Relaxed structures: P63/mmc WS2(0001) on Pmn21 Cu2MgSiSe4(010)

12 cells of WS2(0001) on 2 of Cu2MgSiSe4(010), with [11-20] along [001]; the film is strained by +2.5% and −3.8% in the plane and +1.0% along its normal. The learned potential PET-MAD placed the film on the substrate, for up to three pairs of terminations. DFT then relaxed up to 6 Å on each side of the interface, with the rest of the substrate held and the rest of the film rigid, and the same atoms of each slab alone.

The interface (32 Cu, 16 Mg, 96 S, 64 Se, 16 Si and 48 W atoms), relaxed in r2SCAN+rVV10:
272
Lattice="6.4949 0 0 0 15.832 0 0 0 64" pbc="T T F"
Se 0.754 1.826 7.119
Se 0.754 6.089 7.12
Se 0.754 9.742 7.119
Se 0.754 14.005 7.12
Cu 2.919 1.978 7.938
Cu 2.916 5.929 7.942
Cu 2.919 9.895 7.938
Cu 2.916 13.845 7.942
Se 4.203 7.912 8.087
Se 4.203 15.828 8.087
Si 0.026 0 8.279
Si 0.026 7.916 8.279
Mg 0.155 3.958 8.457
Mg 0.155 11.874 8.457
Se 4.016 3.956 8.564
Se 4.016 11.872 8.564
Se 0.713 0.002 10.487
Mg 3.303 -0.001 10.512
Se 0.713 7.918 10.487
Mg 3.303 7.915 10.512
Si 3.295 3.958 10.737
Si 3.295 11.874 10.737
Se 1.009 3.958 10.869
Se 1.009 11.874 10.869
Cu 6.491 1.954 11.684
Cu 6.491 5.962 11.684
Cu 6.491 9.87 11.684
Cu 6.491 13.878 11.684
Se 4.105 2.12 11.821
Se 4.105 5.796 11.821
Se 4.105 10.036 11.821
Se 4.105 13.712 11.821
Se 0.858 1.838 13.956
Se 0.858 6.078 13.956
Se 0.858 9.754 13.956
Se 0.858 13.994 13.956
Cu 3.244 2.004 14.092
Cu 3.244 5.912 14.092
Cu 3.244 9.92 14.092
Cu 3.244 13.828 14.092
Se 4.258 0 14.943
Se 4.258 7.916 14.943
Si 0.057 0 15.073
Si 0.057 7.916 15.073
Mg 0.078 3.958 15.226
Mg 0.078 11.874 15.226
Se 3.992 3.958 15.281
Se 3.992 11.874 15.281
Se 0.745 0 17.259
Mg 3.325 0 17.313
Se 0.745 7.916 17.259
Mg 3.325 7.916 17.313
Si 3.304 3.958 17.466
Si 3.304 11.874 17.466
Se 1.01 3.958 17.596
Se 1.01 11.874 17.596
Cu 6.491 1.954 18.447
Cu 6.491 5.962 18.447
Cu 6.491 9.87 18.447
Cu 6.491 13.878 18.447
Se 4.105 2.12 18.584
Se 4.105 5.796 18.584
Se 4.105 10.036 18.584
Se 4.105 13.712 18.584
Se 0.858 1.838 20.718
Se 0.858 6.078 20.718
Se 0.858 9.754 20.718
Se 0.858 13.994 20.718
Cu 3.244 2.004 20.855
Cu 3.244 5.912 20.855
Cu 3.244 9.92 20.855
Cu 3.244 13.828 20.855
Se 4.258 0 21.706
Se 4.258 7.916 21.706
Si 0.057 0 21.836
Si 0.057 7.916 21.836
Mg 0.078 3.958 21.989
Se 3.992 3.958 22.044
Mg 0.078 11.874 21.989
Se 3.992 11.874 22.044
Se 0.745 0 24.021
Se 0.745 7.916 24.021
Mg 3.325 0 24.076
Mg 3.325 7.916 24.076
Si 3.304 3.958 24.229
Si 3.304 11.874 24.229
Se 1.01 3.958 24.359
Se 1.01 11.874 24.359
Cu 6.491 1.954 25.21
Cu 6.491 5.962 25.21
Cu 6.491 9.87 25.21
Cu 6.491 13.878 25.21
Se 4.105 2.12 25.347
Se 4.105 5.796 25.347
Se 4.105 10.036 25.347
Se 4.105 13.712 25.347
Se 0.847 1.86 27.48
Se 0.847 6.057 27.48
Se 0.855 9.771 27.481
Se 0.855 13.978 27.481
Cu 3.227 1.998 27.6
Cu 3.227 5.92 27.6
Cu 3.235 9.92 27.605
Cu 3.235 13.829 27.605
Se 4.263 0.001 28.413
Se 4.263 7.916 28.414
Si 0.055 0.002 28.557
Si 0.056 7.916 28.557
Mg 0.04 3.959 28.82
Se 3.943 3.959 28.761
Mg 0.075 11.875 28.827
Se 3.977 11.875 28.76
Se 0.789 0.016 30.743
Se 0.789 7.901 30.744
Mg 3.407 0.003 30.808
Mg 3.407 7.922 30.808
Si 3.276 3.961 30.953
Si 3.349 11.877 30.964
Se 0.965 3.959 31.242
Se 1.035 11.876 31.24
Cu 6.21 1.986 31.424
Cu 6.21 5.929 31.422
Cu 6.29 9.908 31.422
Cu 6.289 13.841 31.42
Se 3.999 2.141 32.108
Se 3.997 5.783 32.106
Se 4.078 10.047 32.096
Se 4.077 13.71 32.094
S 1.447 1.338 35.193
S 4.703 1.325 35.218
S 3.069 3.982 35.189
S 6.315 3.981 35.182
S 1.447 6.625 35.188
S 4.702 6.638 35.212
S 3.061 9.25 35.219
S 6.318 9.259 35.199
S 1.45 11.897 35.194
S 4.695 11.898 35.201
S 3.062 14.545 35.215
S 6.318 14.536 35.196
W 3.069 0.488 36.78
W 6.324 0.481 36.777
W 1.445 3.124 36.759
W 4.694 3.122 36.759
W 3.072 5.763 36.76
W 6.32 5.761 36.763
W 1.442 8.398 36.778
W 4.695 8.406 36.782
W 3.071 11.039 36.771
W 6.319 11.04 36.769
W 1.445 13.676 36.772
W 4.692 13.679 36.77
S 4.698 1.348 38.343
S 1.447 1.352 38.342
S 3.071 3.981 38.328
S 6.317 3.98 38.328
S 1.448 6.611 38.336
S 4.696 6.615 38.338
S 3.066 9.26 38.348
S 6.318 9.263 38.346
S 1.447 11.896 38.34
S 4.694 11.898 38.339
S 3.068 14.535 38.345
S 6.317 14.532 38.342
S 3.072 2.071 41.52
S 6.32 2.071 41.52
S 1.449 4.71 41.52
S 4.696 4.71 41.52
S 3.072 7.349 41.52
S 6.32 7.349 41.52
S 1.449 9.987 41.52
S 4.696 9.987 41.52
S 3.072 12.626 41.52
S 6.32 12.626 41.52
S 1.449 15.265 41.52
S 4.696 15.265 41.52
W 3.072 0.293 43.09
W 6.32 0.293 43.09
W 1.448 2.932 43.09
W 4.696 2.932 43.09
W 3.072 5.571 43.09
W 6.32 5.571 43.09
W 1.448 8.209 43.09
W 4.696 8.209 43.09
W 3.072 10.848 43.09
W 6.32 10.848 43.09
W 1.448 13.487 43.09
W 4.696 13.487 43.09
S 3.072 2.071 44.659
S 6.32 2.071 44.659
S 1.448 4.709 44.659
S 4.696 4.709 44.659
S 3.072 7.348 44.659
S 6.32 7.348 44.659
S 1.448 9.987 44.659
S 4.696 9.987 44.659
S 3.072 12.625 44.659
S 6.32 12.625 44.659
S 1.448 15.264 44.659
S 4.696 15.264 44.659
S 3.072 0.298 47.793
S 6.32 0.298 47.793
S 1.448 2.936 47.793
S 4.696 2.936 47.793
S 3.072 5.575 47.793
S 6.32 5.575 47.793
S 1.448 8.214 47.793
S 4.696 8.214 47.793
S 3.072 10.852 47.793
S 6.32 10.852 47.793
S 1.448 13.491 47.793
S 4.696 13.491 47.793
W 3.072 2.076 49.362
W 6.32 2.076 49.362
W 1.448 4.715 49.362
W 4.696 4.715 49.362
W 3.072 7.354 49.362
W 6.32 7.354 49.362
W 1.448 9.992 49.362
W 4.696 9.992 49.362
W 3.072 12.631 49.362
W 6.32 12.631 49.362
W 1.448 15.269 49.362
W 4.696 15.269 49.362
S 3.072 0.299 50.931
S 6.319 0.299 50.931
S 1.448 2.937 50.931
S 4.696 2.937 50.931
S 3.072 5.576 50.931
S 6.319 5.576 50.931
S 1.448 8.215 50.931
S 4.696 8.215 50.931
S 3.072 10.853 50.931
S 6.319 10.853 50.931
S 1.448 13.492 50.931
S 4.696 13.492 50.931
S 3.073 2.117 53.978
S 6.32 2.117 53.978
S 1.449 4.756 53.978
S 4.696 4.756 53.978
S 3.073 7.394 53.978
S 6.32 7.394 53.978
S 1.449 10.033 53.978
S 4.696 10.033 53.978
S 3.073 12.672 53.978
S 6.32 12.672 53.978
S 1.449 15.31 53.978
S 4.696 15.31 53.978
W 3.072 0.337 55.547
W 6.319 0.337 55.547
W 1.448 2.975 55.547
W 4.696 2.975 55.547
W 3.072 5.614 55.547
W 6.319 5.614 55.547
W 1.448 8.253 55.547
W 4.696 8.253 55.547
W 3.072 10.891 55.547
W 6.319 10.891 55.547
W 1.448 13.53 55.547
W 4.696 13.53 55.547
S 3.074 2.112 57.115
S 6.321 2.112 57.115
S 1.45 4.751 57.115
S 4.697 4.751 57.115
S 3.074 7.39 57.115
S 6.321 7.39 57.115
S 1.45 10.028 57.115
S 4.697 10.028 57.115
S 3.074 12.667 57.115
S 6.321 12.667 57.115
S 1.45 15.306 57.115
S 4.697 15.306 57.115

The strained slab of P63/mmc WS2(0001) alone (96 S and 48 W atoms), relaxed in r2SCAN+rVV10:
144
Lattice="6.4949 0 0 0 15.832 0 0 0 35.84" pbc="T T F"
S 1.454 1.356 6.935
S 4.701 1.356 6.935
S 3.077 3.994 6.935
S 6.325 3.994 6.935
S 1.453 6.633 6.935
S 4.701 6.633 6.935
S 3.077 9.271 6.935
S 6.325 9.271 6.935
S 1.454 11.911 6.935
S 4.701 11.911 6.935
S 3.077 14.549 6.935
S 6.325 14.548 6.935
W 3.077 0.497 8.504
W 6.325 0.497 8.504
W 1.454 3.136 8.505
W 4.701 3.136 8.504
W 3.077 5.775 8.504
W 6.325 5.774 8.504
W 1.454 8.413 8.505
W 4.701 8.413 8.505
W 3.077 11.052 8.504
W 6.325 11.052 8.504
W 1.454 13.691 8.505
W 4.701 13.691 8.505
S 1.453 1.355 10.072
S 4.701 1.355 10.072
S 3.077 3.994 10.072
S 6.325 3.994 10.072
S 1.454 6.632 10.072
S 4.701 6.632 10.072
S 3.077 9.272 10.072
S 6.325 9.272 10.072
S 1.454 11.909 10.072
S 4.701 11.909 10.072
S 3.077 14.549 10.072
S 6.325 14.549 10.072
S 3.08 2.15 13.193
S 6.327 2.15 13.193
S 1.456 4.788 13.193
S 4.703 4.788 13.193
S 3.08 7.427 13.193
S 6.327 7.427 13.193
S 1.456 10.066 13.193
S 4.703 10.066 13.193
S 3.08 12.704 13.193
S 6.327 12.704 13.193
S 1.456 15.343 13.193
S 4.703 15.343 13.193
W 3.08 0.372 14.762
W 6.327 0.372 14.762
W 1.456 3.01 14.762
W 4.703 3.01 14.762
W 3.08 5.649 14.762
W 6.327 5.649 14.762
W 1.456 8.288 14.762
W 4.703 8.288 14.762
W 3.08 10.927 14.762
W 6.327 10.927 14.762
W 1.456 13.565 14.762
W 4.703 13.565 14.762
S 3.08 2.149 16.331
S 6.327 2.149 16.331
S 1.456 4.788 16.331
S 4.703 4.788 16.331
S 3.08 7.426 16.331
S 6.327 7.426 16.331
S 1.456 10.065 16.331
S 4.703 10.065 16.331
S 3.08 12.704 16.331
S 6.327 12.704 16.331
S 1.456 15.342 16.331
S 4.703 15.342 16.331
S 3.08 0.376 19.465
S 6.327 0.376 19.465
S 1.456 3.015 19.465
S 4.703 3.015 19.465
S 3.08 5.654 19.465
S 6.327 5.654 19.465
S 1.456 8.292 19.465
S 4.703 8.292 19.465
S 3.08 10.931 19.465
S 6.327 10.931 19.465
S 1.456 13.569 19.465
S 4.703 13.569 19.465
W 3.079 2.155 21.034
W 6.327 2.155 21.034
W 1.456 4.793 21.034
W 4.703 4.793 21.034
W 3.079 7.432 21.034
W 6.327 7.432 21.034
W 1.456 10.071 21.034
W 4.703 10.071 21.034
W 3.079 12.709 21.034
W 6.327 12.709 21.034
W 1.456 15.348 21.034
W 4.703 15.348 21.034
S 3.079 0.377 22.603
S 6.327 0.377 22.603
S 1.456 3.016 22.603
S 4.703 3.016 22.603
S 3.079 5.654 22.603
S 6.327 5.654 22.603
S 1.456 8.293 22.603
S 4.703 8.293 22.603
S 3.079 10.932 22.603
S 6.327 10.932 22.603
S 1.456 13.57 22.603
S 4.703 13.57 22.603
S 3.08 2.196 25.65
S 6.328 2.196 25.65
S 1.457 4.834 25.65
S 4.704 4.834 25.65
S 3.08 7.473 25.65
S 6.328 7.473 25.65
S 1.457 10.112 25.65
S 4.704 10.112 25.65
S 3.08 12.75 25.65
S 6.328 12.75 25.65
S 1.457 15.389 25.65
S 4.704 15.389 25.65
W 3.079 0.415 27.219
W 6.327 0.415 27.219
W 1.456 3.054 27.219
W 4.703 3.054 27.219
W 3.079 5.692 27.219
W 6.327 5.692 27.219
W 1.456 8.331 27.219
W 4.703 8.331 27.219
W 3.079 10.97 27.219
W 6.327 10.97 27.219
W 1.456 13.608 27.219
W 4.703 13.608 27.219
S 3.081 2.191 28.788
S 6.329 2.191 28.788
S 1.458 4.829 28.788
S 4.705 4.829 28.788
S 3.081 7.468 28.788
S 6.329 7.468 28.788
S 1.458 10.107 28.788
S 4.705 10.107 28.788
S 3.081 12.745 28.788
S 6.329 12.745 28.788
S 1.458 15.384 28.788
S 4.705 15.384 28.788
